Relaxed structures from a DFT study of these cases:
- (dimethylamino)trimethylsilane adsorbed on TiN(111), with a full layer of F in the places of the next N
- the reaction F* + SiMe3(NMe2) → NMe2* + SiMe3F (SiMe3(NMe2) = (dimethylamino)trimethylsilane) on TiN(111), with a full layer of F in the places of the next N

They can include metastable forms and reference structures, such as a clean host or a free molecule. Learned potentials proposed many of the starting structures, and made any amorphous part.

A slab (C5F12H15N37O12SiTi48), relaxed in r2SCAN+rVV10 with the first 48 atoms held:
130
Lattice="10.3475 0 0 -5.1737 8.9612 0 0 0 30" pbc="T T F"
O 1.725 0 6
O 6.898 0 6
O -0.862 1.494 6
O 4.312 1.494 6
O 1.725 2.987 6
O 6.898 2.987 6
O -0.862 4.481 6
O 4.312 4.481 6
O -3.449 5.974 6
O 1.725 5.974 6
O -0.862 7.468 6
O 4.312 7.468 6
Ti 3.449 0 6.95
Ti 8.623 0 6.95
Ti 0.862 1.494 6.95
Ti 6.036 1.494 6.95
Ti -1.725 2.987 6.95
Ti 3.449 2.987 6.95
Ti 0.862 4.481 6.95
Ti 6.036 4.481 6.95
Ti -1.725 5.974 6.95
Ti 3.449 5.974 6.95
Ti -4.312 7.468 6.95
Ti 0.862 7.468 6.95
N 0 0 8.17
N 5.174 0 8.17
N 2.587 1.494 8.17
N 7.761 1.494 8.17
N 0 2.987 8.17
N 5.174 2.987 8.17
N -2.587 4.481 8.17
N 2.587 4.481 8.17
N 0 5.974 8.17
N 5.174 5.974 8.17
N -2.587 7.468 8.17
N 2.587 7.468 8.17
Ti 1.725 0 9.389
Ti 6.898 0 9.389
Ti -0.862 1.494 9.389
Ti 4.312 1.494 9.389
Ti 1.725 2.987 9.389
Ti 6.898 2.987 9.389
Ti -0.862 4.481 9.389
Ti 4.312 4.481 9.389
Ti -3.449 5.974 9.389
Ti 1.725 5.974 9.389
Ti -0.862 7.468 9.389
Ti 4.312 7.468 9.389
N 3.45 0 10.622
N 8.624 0 10.62
N 0.861 1.493 10.619
N 6.035 1.493 10.619
N -1.724 2.987 10.622
N 3.45 2.987 10.62
N 0.861 4.48 10.619
N 6.036 4.479 10.619
N -1.724 5.974 10.62
N 3.449 5.974 10.621
N -4.312 7.468 10.619
N 0.862 7.467 10.619
Ti 0.002 0.001 11.869
Ti 5.177 0.001 11.869
Ti 2.584 1.496 11.867
Ti 7.759 1.494 11.869
Ti 0.004 2.988 11.87
Ti 5.177 2.988 11.87
Ti -2.588 4.483 11.871
Ti 2.585 4.48 11.869
Ti 0.003 5.976 11.867
Ti 5.177 5.975 11.867
Ti -2.589 7.468 11.868
Ti 2.585 7.47 11.869
N -0.861 1.493 13.087
N 4.313 1.493 13.087
N 1.72 2.986 13.07
N 6.895 2.986 13.077
N -0.861 4.48 13.089
N 4.313 4.479 13.085
N 1.722 5.973 13.076
N 6.896 5.972 13.071
N -0.86 7.468 13.084
N 4.314 7.465 13.085
N -3.453 8.96 13.076
N 1.722 8.96 13.071
Ti 0.872 1.494 14.165
Ti 6.048 1.486 14.167
Ti 3.431 2.984 14.163
Ti 8.609 2.983 14.172
Ti 0.872 4.474 14.166
Ti 6.045 4.482 14.167
Ti -1.737 5.975 14.163
Ti 3.439 5.97 14.166
Ti -4.301 7.459 14.165
Ti 0.871 7.468 14.164
Ti -1.736 8.958 14.165
Ti 3.435 8.956 14.163
F 2.591 1.493 15.429
F 7.765 1.48 15.42
F 0 2.987 15.415
F 5.163 2.987 15.397
F -2.583 4.495 15.417
F 2.592 4.481 15.43
F 0.001 5.978 15.403
F 5.169 5.977 15.414
F -2.583 7.468 15.429
F 2.59 7.468 15.428
F -0.004 8.959 15.413
F 5.175 8.957 15.403
H 9.483 1.339 17.379
H -0.864 4.627 17.373
H 5.371 1.805 17.591
H 5.375 4.177 17.588
H 6.785 5.079 18.149
H 6.776 0.899 18.154
N 6.986 2.988 18.221
C 6.173 1.79 18.336
C 6.178 4.191 18.333
C 9.473 1.449 18.463
C -0.869 4.519 18.458
H 0.164 1.506 18.8
H 0.171 4.457 18.789
H 9.045 0.539 18.89
H -1.29 5.431 18.886
Si 8.551 2.987 18.988
H 5.694 1.685 19.325
H 5.7 4.301 19.321
C 8.406 2.99 20.859
H 7.869 2.11 21.221
H 7.872 3.874 21.216
H -0.956 2.99 21.334

A slab (C5F12H15N37O12SiTi48), relaxed in r2SCAN+rVV10 with the first 48 atoms held:
130
Lattice="10.3475 0 0 -5.1737 8.9612 0 0 0 30" pbc="T T F"
O 1.725 0 6
O 6.898 0 6
O -0.862 1.494 6
O 4.312 1.494 6
O 1.725 2.987 6
O 6.898 2.987 6
O -0.862 4.481 6
O 4.312 4.481 6
O -3.449 5.974 6
O 1.725 5.974 6
O -0.862 7.468 6
O 4.312 7.468 6
Ti 3.449 0 6.95
Ti 8.623 0 6.95
Ti 0.862 1.494 6.95
Ti 6.036 1.494 6.95
Ti -1.725 2.987 6.95
Ti 3.449 2.987 6.95
Ti 0.862 4.481 6.95
Ti 6.036 4.481 6.95
Ti -1.725 5.974 6.95
Ti 3.449 5.974 6.95
Ti -4.312 7.468 6.95
Ti 0.862 7.468 6.95
N 0 0 8.17
N 5.174 0 8.17
N 2.587 1.494 8.17
N 7.761 1.494 8.17
N 0 2.987 8.17
N 5.174 2.987 8.17
N -2.587 4.481 8.17
N 2.587 4.481 8.17
N 0 5.974 8.17
N 5.174 5.974 8.17
N -2.587 7.468 8.17
N 2.587 7.468 8.17
Ti 1.725 0 9.389
Ti 6.898 0 9.389
Ti -0.862 1.494 9.389
Ti 4.312 1.494 9.389
Ti 1.725 2.987 9.389
Ti 6.898 2.987 9.389
Ti -0.862 4.481 9.389
Ti 4.312 4.481 9.389
Ti -3.449 5.974 9.389
Ti 1.725 5.974 9.389
Ti -0.862 7.468 9.389
Ti 4.312 7.468 9.389
N 8.623 0.001 10.62
N 0.862 1.493 10.625
N 6.037 1.493 10.619
N 3.448 2.989 10.62
N 8.622 2.986 10.618
N 0.864 4.48 10.618
N 6.036 4.481 10.625
N -1.726 5.976 10.62
N 3.449 5.973 10.619
N -4.31 7.468 10.62
N 0.863 7.468 10.625
N -1.725 8.959 10.619
Ti 5.171 0.007 11.869
Ti 2.595 1.493 11.868
Ti 7.761 1.496 11.866
Ti -0.003 2.995 11.869
Ti 5.172 2.981 11.87
Ti -2.579 4.481 11.87
Ti 2.586 4.483 11.869
Ti -0.001 5.968 11.867
Ti 5.171 5.983 11.87
Ti -2.589 7.47 11.87
Ti 2.595 7.468 11.87
Ti 5.173 8.954 11.872
N 6.9 0.005 13.089
N 4.312 1.492 13.055
N 9.48 1.492 13.087
N 1.728 2.993 13.088
N 6.902 2.98 13.085
N -0.862 4.477 13.055
N 4.305 4.48 13.087
N -3.448 5.981 13.094
N 1.726 5.968 13.087
N -0.869 7.467 13.087
N 4.313 7.465 13.059
N -3.448 8.954 13.09
Ti 3.459 0.023 14.163
Ti 0.862 1.491 14.164
Ti 6.007 1.494 14.167
Ti -1.715 3.005 14.166
Ti 3.463 2.96 14.166
Ti 0.832 4.481 14.167
Ti 6.036 4.474 14.164
Ti -1.708 5.946 14.164
Ti 3.459 5.994 14.166
Ti 0.861 7.463 14.165
Ti 6.003 7.469 14.183
Ti 3.463 8.934 14.166
F 0 0.028 15.426
F 2.581 1.497 15.43
F 7.758 1.495 15.385
F 0.003 2.981 15.429
F 5.178 2.995 15.433
F 2.585 4.477 15.385
F 7.755 4.479 15.429
F 5.174 5.949 15.42
F 0.004 5.982 15.435
F -2.574 7.466 15.376
F 2.577 7.467 15.431
F 0.002 8.955 15.428
H 8.593 0.056 17.364
H 3.571 5.77 17.424
H -2.666 6.267 17.56
H -2.646 8.632 17.565
H 1.129 0.589 18.122
H 6.257 5.368 18.085
N -4.28 7.461 18.169
C -3.482 6.251 18.289
C -3.454 8.65 18.303
C 8.74 0.031 18.444
C 3.583 5.925 18.503
H 9.233 0.96 18.738
H 2.545 6.003 18.838
H 7.752 0.027 18.912
H 4.006 5.03 18.965
Si 4.517 7.474 18.971
H -3.024 6.132 19.286
H -2.985 8.741 19.297
C 4.719 7.514 20.837
H 5.29 6.653 21.195
H 5.242 8.417 21.164
H 3.75 7.497 21.342

A slab (C5F12H15N37O12SiTi48), relaxed in r2SCAN+rVV10 with the first 48 atoms held:
130
Lattice="10.3475 0 0 -5.1737 8.9612 0 0 0 30" pbc="T T F"
O 1.725 0 6
O 6.898 0 6
O -0.862 1.494 6
O 4.312 1.494 6
O 1.725 2.987 6
O 6.898 2.987 6
O -0.862 4.481 6
O 4.312 4.481 6
O -3.449 5.974 6
O 1.725 5.974 6
O -0.862 7.468 6
O 4.312 7.468 6
Ti 3.449 0 6.95
Ti 8.623 0 6.95
Ti 0.862 1.494 6.95
Ti 6.036 1.494 6.95
Ti -1.725 2.987 6.95
Ti 3.449 2.987 6.95
Ti 0.862 4.481 6.95
Ti 6.036 4.481 6.95
Ti -1.725 5.974 6.95
Ti 3.449 5.974 6.95
Ti -4.312 7.468 6.95
Ti 0.862 7.468 6.95
N 0 0 8.17
N 5.174 0 8.17
N 2.587 1.494 8.17
N 7.761 1.494 8.17
N 0 2.987 8.17
N 5.174 2.987 8.17
N -2.587 4.481 8.17
N 2.587 4.481 8.17
N 0 5.974 8.17
N 5.174 5.974 8.17
N -2.587 7.468 8.17
N 2.587 7.468 8.17
Ti 1.725 0 9.389
Ti 6.898 0 9.389
Ti -0.862 1.494 9.389
Ti 4.312 1.494 9.389
Ti 1.725 2.987 9.389
Ti 6.898 2.987 9.389
Ti -0.862 4.481 9.389
Ti 4.312 4.481 9.389
Ti -3.449 5.974 9.389
Ti 1.725 5.974 9.389
Ti -0.862 7.468 9.389
Ti 4.312 7.468 9.389
N 3.449 -0.001 10.623
N 8.625 -0.001 10.62
N 0.861 1.492 10.619
N 6.035 1.494 10.619
N -1.724 2.987 10.623
N 3.451 2.987 10.62
N 0.862 4.481 10.618
N 6.035 4.48 10.619
N -1.724 5.974 10.62
N 3.45 5.974 10.623
N -4.312 7.468 10.62
N 0.862 7.467 10.619
Ti 0.003 -0.001 11.871
Ti 5.178 0.001 11.869
Ti 2.584 1.497 11.867
Ti 7.758 1.492 11.867
Ti 0.005 2.988 11.868
Ti 5.176 2.987 11.869
Ti -2.589 4.485 11.871
Ti 2.584 4.479 11.869
Ti 0.003 5.974 11.867
Ti 5.178 5.976 11.869
Ti -2.591 7.466 11.871
Ti 2.585 7.471 11.869
N -0.859 1.49 13.087
N 4.315 1.496 13.087
N 1.723 2.987 13.063
N 6.894 2.985 13.079
N -0.859 4.481 13.087
N 4.314 4.478 13.087
N 1.718 5.973 13.078
N 6.895 5.974 13.067
N -0.861 7.464 13.087
N 4.316 7.468 13.09
N -3.455 8.958 13.082
N 1.721 8.96 13.063
Ti 3.441 0 14.164
Ti 0.877 1.503 14.163
Ti 6.049 1.479 14.166
Ti 3.428 2.984 14.166
Ti 8.615 2.984 14.166
Ti 0.875 4.465 14.166
Ti 6.048 4.487 14.165
Ti -1.745 5.97 14.164
Ti 3.438 5.972 14.165
Ti -4.298 7.45 14.18
Ti 0.874 7.474 14.165
Ti 3.426 8.958 14.163
F -0.007 0.011 15.387
F 5.17 -0.001 15.419
F 2.592 1.493 15.43
F 7.766 1.495 15.431
F -0.004 2.985 15.42
F 5.171 2.984 15.396
F -2.582 4.477 15.431
F 2.591 4.484 15.431
F 0.002 5.973 15.395
F 5.156 5.962 15.411
F -2.565 7.477 15.421
F 2.587 7.466 15.43
H 5.863 4.465 17.398
H -1.629 6.099 17.399
H 1.062 0.517 17.581
H 4.187 8.292 17.576
H 4.109 6.614 18.116
H -2.619 8.709 18.123
N 6.024 7.48 18.187
C 4.579 7.58 18.31
C -3.691 8.783 18.314
C 5.94 4.556 18.481
C -1.748 6.092 18.483
H 6.505 3.695 18.847
H 4.932 4.481 18.896
H -1.282 5.177 18.86
H -1.182 6.933 18.888
Si 6.801 6.135 18.984
H 1.342 0.276 19.31
H 4.252 7.928 19.305
C 6.706 6.299 20.851
H 5.671 6.329 21.198
H -3.148 7.21 21.199
H 7.192 5.455 21.347

A slab (C5F12H15N37O12SiTi48), relaxed in r2SCAN+rVV10 with the first 48 atoms held:
130
Lattice="10.3475 0 0 -5.1737 8.9612 0 0 0 30" pbc="T T F"
O 1.725 0 6
O 6.898 0 6
O -0.862 1.494 6
O 4.312 1.494 6
O 1.725 2.987 6
O 6.898 2.987 6
O -0.862 4.481 6
O 4.312 4.481 6
O -3.449 5.974 6
O 1.725 5.974 6
O -0.862 7.468 6
O 4.312 7.468 6
Ti 3.449 0 6.95
Ti 8.623 0 6.95
Ti 0.862 1.494 6.95
Ti 6.036 1.494 6.95
Ti -1.725 2.987 6.95
Ti 3.449 2.987 6.95
Ti 0.862 4.481 6.95
Ti 6.036 4.481 6.95
Ti -1.725 5.974 6.95
Ti 3.449 5.974 6.95
Ti -4.312 7.468 6.95
Ti 0.862 7.468 6.95
N 0 0 8.17
N 5.174 0 8.17
N 2.587 1.494 8.17
N 7.761 1.494 8.17
N 0 2.987 8.17
N 5.174 2.987 8.17
N -2.587 4.481 8.17
N 2.587 4.481 8.17
N 0 5.974 8.17
N 5.174 5.974 8.17
N -2.587 7.468 8.17
N 2.587 7.468 8.17
Ti 1.725 0 9.389
Ti 6.898 0 9.389
Ti -0.862 1.494 9.389
Ti 4.312 1.494 9.389
Ti 1.725 2.987 9.389
Ti 6.898 2.987 9.389
Ti -0.862 4.481 9.389
Ti 4.312 4.481 9.389
Ti -3.449 5.974 9.389
Ti 1.725 5.974 9.389
Ti -0.862 7.468 9.389
Ti 4.312 7.468 9.389
N 3.449 0 10.619
N 0.863 1.493 10.619
N 6.035 1.493 10.623
N -1.725 2.988 10.619
N 3.448 2.986 10.62
N 0.863 4.48 10.622
N 6.037 4.48 10.619
N -1.726 5.973 10.62
N 3.449 5.975 10.619
N -4.312 7.467 10.623
N 0.863 7.468 10.619
N 3.449 8.959 10.62
Ti 0 0.004 11.872
Ti 2.587 1.493 11.868
Ti 7.764 1.495 11.868
Ti -0.002 2.985 11.869
Ti 5.174 2.992 11.87
Ti -2.587 4.48 11.869
Ti 2.592 4.483 11.87
Ti 0 5.977 11.867
Ti 5.172 5.972 11.869
Ti -2.583 7.47 11.871
Ti 2.587 7.467 11.869
Ti -0.002 8.959 11.869
N 1.726 0.003 13.085
N 4.307 1.492 13.084
N 9.485 1.492 13.067
N 1.725 2.983 13.085
N 6.9 2.989 13.084
N -0.865 4.477 13.082
N 4.312 4.481 13.066
N 1.726 5.976 13.083
N 6.899 5.971 13.087
N -0.864 7.467 13.067
N 4.308 7.466 13.086
N 1.723 8.957 13.083
Ti 8.626 0.01 14.163
Ti 0.845 1.488 14.168
Ti 6.034 1.492 14.165
Ti 3.457 2.999 14.163
Ti 8.628 2.968 14.165
Ti 0.861 4.481 14.165
Ti 6.018 4.475 14.166
Ti -1.715 5.981 14.163
Ti 3.454 5.956 14.167
Ti -4.311 7.469 14.171
Ti 0.843 7.461 14.165
Ti -1.72 8.944 14.168
F 5.179 0.004 15.423
F 10.335 0.002 15.418
F 2.592 1.502 15.392
F 7.757 1.492 15.426
F 0.002 2.994 15.423
F 5.174 2.982 15.429
F -2.585 4.477 15.396
F 2.582 4.478 15.427
F 0.001 5.97 15.429
F 5.175 5.976 15.425
F -2.579 7.457 15.416
F 2.582 7.468 15.397
H -3.317 5.896 17.384
H 4.187 7.538 17.381
H 3.517 0.729 17.584
H 1.464 1.915 17.589
H -1.576 8.019 18.148
H -0.023 1.148 18.152
N -3.489 8.886 18.22
C 3.13 0.027 18.331
C 1.05 1.227 18.334
C -3.402 5.963 18.469
C 4.286 7.494 18.465
H 6.378 5.093 18.811
H 3.819 6.566 18.805
H -2.398 5.88 18.891
H 3.709 8.319 18.889
Si -4.27 7.532 18.992
H 3.464 0.389 19.318
H 1.197 1.696 19.322
C -4.196 7.665 20.862
H -3.163 7.693 21.22
H -4.694 8.57 21.218
H 5.663 6.813 21.342

A slab (C5F12H15N37O12SiTi48), relaxed in r2SCAN+rVV10 with the first 48 atoms held:
130
Lattice="10.3475 0 0 -5.1737 8.9612 0 0 0 30" pbc="T T F"
O 1.725 0 6
O 6.898 0 6
O -0.862 1.494 6
O 4.312 1.494 6
O 1.725 2.987 6
O 6.898 2.987 6
O -0.862 4.481 6
O 4.312 4.481 6
O -3.449 5.974 6
O 1.725 5.974 6
O -0.862 7.468 6
O 4.312 7.468 6
Ti 3.449 0 6.95
Ti 8.623 0 6.95
Ti 0.862 1.494 6.95
Ti 6.036 1.494 6.95
Ti -1.725 2.987 6.95
Ti 3.449 2.987 6.95
Ti 0.862 4.481 6.95
Ti 6.036 4.481 6.95
Ti -1.725 5.974 6.95
Ti 3.449 5.974 6.95
Ti -4.312 7.468 6.95
Ti 0.862 7.468 6.95
N 0 0 8.17
N 5.174 0 8.17
N 2.587 1.494 8.17
N 7.761 1.494 8.17
N 0 2.987 8.17
N 5.174 2.987 8.17
N -2.587 4.481 8.17
N 2.587 4.481 8.17
N 0 5.974 8.17
N 5.174 5.974 8.17
N -2.587 7.468 8.17
N 2.587 7.468 8.17
Ti 1.725 0 9.389
Ti 6.898 0 9.389
Ti -0.862 1.494 9.389
Ti 4.312 1.494 9.389
Ti 1.725 2.987 9.389
Ti 6.898 2.987 9.389
Ti -0.862 4.481 9.389
Ti 4.312 4.481 9.389
Ti -3.449 5.974 9.389
Ti 1.725 5.974 9.389
Ti -0.862 7.468 9.389
Ti 4.312 7.468 9.389
N 3.449 0 10.62
N 8.622 -0.001 10.62
N 0.863 1.493 10.62
N 6.036 1.493 10.621
N -1.725 2.987 10.619
N 3.449 2.986 10.619
N 0.862 4.48 10.621
N 6.036 4.48 10.619
N -1.725 5.974 10.62
N 3.449 5.975 10.619
N -4.311 7.468 10.621
N 0.862 7.467 10.62
Ti 0 0.003 11.868
Ti 5.172 0 11.868
Ti 2.587 1.493 11.871
Ti 7.764 1.495 11.871
Ti -0.002 2.987 11.868
Ti 5.174 2.99 11.869
Ti -2.587 4.48 11.866
Ti 2.591 4.483 11.865
Ti 0 5.976 11.872
Ti 5.173 5.974 11.87
Ti -2.584 7.469 11.87
Ti 2.587 7.469 11.869
N 1.727 0.001 13.085
N 4.308 1.492 13.083
N 9.483 1.492 13.073
N 1.725 2.983 13.079
N 6.898 2.986 13.085
N -0.864 4.478 13.08
N 4.313 4.482 13.07
N 1.724 5.975 13.083
N 6.898 5.972 13.08
N -0.864 7.466 13.076
N 4.308 7.466 13.083
N 1.725 8.959 13.08
Ti 8.625 0.003 14.166
Ti 0.849 1.49 14.166
Ti 6.032 1.485 14.166
Ti 3.452 2.997 14.16
Ti 8.626 2.98 14.167
Ti 0.862 4.473 14.163
Ti 6.028 4.478 14.164
Ti -1.724 5.972 14.163
Ti 3.448 5.962 14.165
Ti 0.853 7.469 14.166
Ti 6.034 7.466 14.164
Ti -1.72 8.951 14.173
F 5.178 0.001 15.43
F 2.587 1.509 15.384
F 7.759 1.493 15.423
F 0 2.991 15.424
F 5.176 2.988 15.419
F -2.588 4.482 15.413
F 2.584 4.477 15.424
F 0.005 5.967 15.413
F 5.172 5.973 15.417
F -2.59 7.458 15.415
F 2.587 7.467 15.41
F 5.173 8.958 15.424
H 6.121 7.148 17.45
H -0.881 7.156 17.422
H 1.462 2.223 17.58
H 3.829 2.208 17.578
H 0.547 0.84 18.187
H 4.727 0.831 18.221
N 2.636 0.632 18.28
C 1.438 1.448 18.355
C 3.836 1.444 18.364
C -4.089 7.123 18.531
C -1.01 7.11 18.504
H -1.086 6.056 18.784
H 6.323 6.075 18.833
H -0.102 7.502 18.967
H 5.361 7.537 18.995
Si -2.54 8.032 19.049
H 1.326 1.964 19.323
H 3.932 1.973 19.328
C -2.525 8.168 20.92
H -3.402 8.706 21.289
H -1.638 8.7 21.274
H -2.524 7.182 21.392

A slab (C5F12H15N37O12SiTi48), relaxed in r2SCAN+rVV10 with the first 48 atoms held:
130
Lattice="10.3475 0 0 -5.1737 8.9612 0 0 0 30" pbc="T T F"
O 1.725 0 6
O 6.898 0 6
O -0.862 1.494 6
O 4.312 1.494 6
O 1.725 2.987 6
O 6.898 2.987 6
O -0.862 4.481 6
O 4.312 4.481 6
O -3.449 5.974 6
O 1.725 5.974 6
O -0.862 7.468 6
O 4.312 7.468 6
Ti 3.449 0 6.95
Ti 8.623 0 6.95
Ti 0.862 1.494 6.95
Ti 6.036 1.494 6.95
Ti -1.725 2.987 6.95
Ti 3.449 2.987 6.95
Ti 0.862 4.481 6.95
Ti 6.036 4.481 6.95
Ti -1.725 5.974 6.95
Ti 3.449 5.974 6.95
Ti -4.312 7.468 6.95
Ti 0.862 7.468 6.95
N 0 0 8.17
N 5.174 0 8.17
N 2.587 1.494 8.17
N 7.761 1.494 8.17
N 0 2.987 8.17
N 5.174 2.987 8.17
N -2.587 4.481 8.17
N 2.587 4.481 8.17
N 0 5.974 8.17
N 5.174 5.974 8.17
N -2.587 7.468 8.17
N 2.587 7.468 8.17
Ti 1.725 0 9.389
Ti 6.898 0 9.389
Ti -0.862 1.494 9.389
Ti 4.312 1.494 9.389
Ti 1.725 2.987 9.389
Ti 6.898 2.987 9.389
Ti -0.862 4.481 9.389
Ti 4.312 4.481 9.389
Ti -3.449 5.974 9.389
Ti 1.725 5.974 9.389
Ti -0.862 7.468 9.389
Ti 4.312 7.468 9.389
N 3.449 0 10.619
N 0.862 1.494 10.619
N 6.036 1.493 10.621
N -1.724 2.988 10.619
N 3.448 2.987 10.62
N 0.862 4.48 10.622
N 6.036 4.48 10.619
N -1.725 5.973 10.62
N 3.449 5.974 10.619
N 0.863 7.467 10.619
N 6.035 7.467 10.621
N 3.449 8.96 10.62
Ti 0.002 0.003 11.868
Ti 5.173 -0.001 11.868
Ti 2.587 1.493 11.868
Ti 7.763 1.496 11.868
Ti 0 2.987 11.87
Ti 5.175 2.989 11.869
Ti -2.587 4.48 11.868
Ti 2.588 4.483 11.87
Ti 0.001 5.977 11.87
Ti 5.173 5.973 11.868
Ti -2.585 7.47 11.868
Ti 2.587 7.467 11.87
N 1.725 0 13.078
N -0.861 1.495 13.074
N 4.311 1.489 13.081
N 1.724 2.985 13.085
N 6.898 2.987 13.077
N -0.863 4.479 13.085
N 4.311 4.48 13.075
N 1.725 5.975 13.079
N 6.895 5.972 13.081
N -0.863 7.467 13.075
N 4.31 7.466 13.083
N 1.723 8.959 13.083
Ti 8.626 0.006 14.161
Ti 0.856 1.485 14.165
Ti 6.037 1.495 14.165
Ti 3.453 2.987 14.163
Ti 8.619 2.976 14.165
Ti 0.865 4.485 14.171
Ti 6.028 4.473 14.164
Ti -1.726 5.978 14.163
Ti 3.446 5.963 14.166
Ti -4.311 7.469 14.165
Ti 0.854 7.459 14.167
Ti -1.727 8.95 14.165
F 5.174 0.003 15.417
F 2.59 1.491 15.41
F 7.76 1.491 15.425
F 0.001 2.985 15.415
F 5.173 2.986 15.424
F 2.598 4.471 15.415
F 7.756 4.481 15.408
F -0.013 5.979 15.414
F 5.177 5.975 15.416
F -2.588 7.466 15.425
F 2.592 7.477 15.4
F 5.172 8.959 15.425
H 1.919 2.946 17.403
H -0.952 4.529 17.352
H 3.533 6.742 17.591
H 1.48 7.924 17.597
H 3.611 5.057 18.113
N 1.702 5.93 18.218
H 0 7.162 18.183
C 3.149 6.023 18.323
C 1.076 7.235 18.347
C -0.868 4.524 18.439
C 1.801 3.011 18.485
H 1.226 2.139 18.809
H -1.34 3.608 18.804
H -1.451 5.363 18.826
H 2.792 2.929 18.937
Si 0.917 4.578 18.988
H 3.491 6.36 19.316
H 1.242 7.699 19.334
C 0.962 4.724 20.859
H 1.988 4.775 21.232
H 0.44 5.622 21.2
H 0.482 3.866 21.336

A slab (C2F11H6N37O12Ti48), relaxed in r2SCAN+rVV10 with the first 48 atoms held:
116
Lattice="10.3475 0 0 -5.1737 8.9612 0 0 0 30" pbc="T T F"
O 1.725 0 6
O 6.898 0 6
O -0.862 1.494 6
O 4.311 1.494 6
O 1.725 2.987 6
O 6.898 2.987 6
O -0.862 4.481 6
O 4.311 4.481 6
O -3.449 5.974 6
O 1.725 5.974 6
O -0.862 7.468 6
O 4.312 7.468 6
Ti 3.449 0 6.95
Ti 8.623 0 6.95
Ti 0.862 1.494 6.95
Ti 6.036 1.494 6.95
Ti -1.725 2.987 6.95
Ti 3.449 2.987 6.95
Ti 0.862 4.481 6.95
Ti 6.036 4.481 6.95
Ti -1.725 5.974 6.95
Ti 3.449 5.974 6.95
Ti -4.311 7.468 6.95
Ti 0.862 7.468 6.95
N 0 0 8.169
N 5.174 0 8.169
N 2.587 1.494 8.169
N 7.761 1.494 8.169
N 0 2.987 8.169
N 5.174 2.987 8.169
N -2.587 4.481 8.169
N 2.587 4.481 8.169
N 0 5.974 8.169
N 5.174 5.974 8.169
N -2.587 7.468 8.169
N 2.587 7.468 8.169
Ti 1.725 0 9.389
Ti 6.898 0 9.389
Ti -0.862 1.494 9.389
Ti 4.311 1.494 9.389
Ti 1.725 2.987 9.389
Ti 6.898 2.987 9.389
Ti -0.862 4.481 9.389
Ti 4.311 4.481 9.389
Ti -3.449 5.974 9.389
Ti 1.725 5.974 9.389
Ti -0.862 7.468 9.389
Ti 4.312 7.468 9.389
N 3.45 0.005 10.617
N 8.631 0.014 10.615
N 0.863 1.491 10.623
N 6.04 1.498 10.622
N -1.724 2.988 10.627
N 3.433 2.987 10.615
N 0.86 4.479 10.628
N 6.039 4.48 10.615
N -1.718 5.961 10.617
N 3.443 5.972 10.621
N 0.86 7.464 10.615
N 6.031 7.468 10.619
Ti 0.004 2.977 11.848
Ti 5.149 2.997 11.822
Ti -2.577 7.458 11.82
Ti 2.593 7.494 11.82
Ti 10.345 0.001 11.877
Ti 2.586 1.498 11.879
Ti 7.761 1.493 11.885
Ti 2.587 4.481 11.886
Ti 7.762 4.476 11.886
Ti 0.003 5.97 11.886
Ti 5.168 5.964 11.872
Ti 0.01 8.959 11.871
N 6.912 0.011 13.045
N 4.292 4.474 13.043
N 6.895 5.955 13.04
N -0.846 7.459 13.038
N 1.71 0.023 13.092
N 4.314 1.493 13.078
N 9.481 1.498 13.09
N 1.72 2.992 13.094
N 6.926 2.99 13.112
N -0.864 4.482 13.121
N 1.707 5.952 13.112
N 4.309 7.465 13.079
Ti 5.98 4.479 14.133
Ti -1.762 6.037 14.145
Ti -4.275 7.429 14.143
Ti 0.881 7.51 14.132
Ti -1.712 8.906 14.143
Ti 0.83 1.538 14.21
Ti 6.043 1.491 14.153
Ti 3.469 3 14.16
Ti 3.445 5.965 14.152
Ti 3.428 8.95 14.161
Ti -1.569 2.988 14.33
Ti 0.78 4.346 14.33
F 7.637 4.511 15.332
F 0.034 6.095 15.337
F 5.176 0.005 15.413
F 2.69 1.451 15.373
F 7.74 1.471 15.438
F 5.184 2.983 15.415
F 2.616 4.486 15.438
F 5.169 5.973 15.413
F 2.583 7.458 15.411
F 5.159 8.849 15.378
F -2.594 7.479 15.456
N -0.282 3.474 16.037
H 0.817 1.593 16.284
C 0.334 2.398 16.826
H -1.306 5.239 16.791
C -0.792 4.352 17.127
H -0.414 1.897 17.453
H 1.122 2.796 17.478
H -1.489 3.783 17.753
H 0.047 4.673 17.755
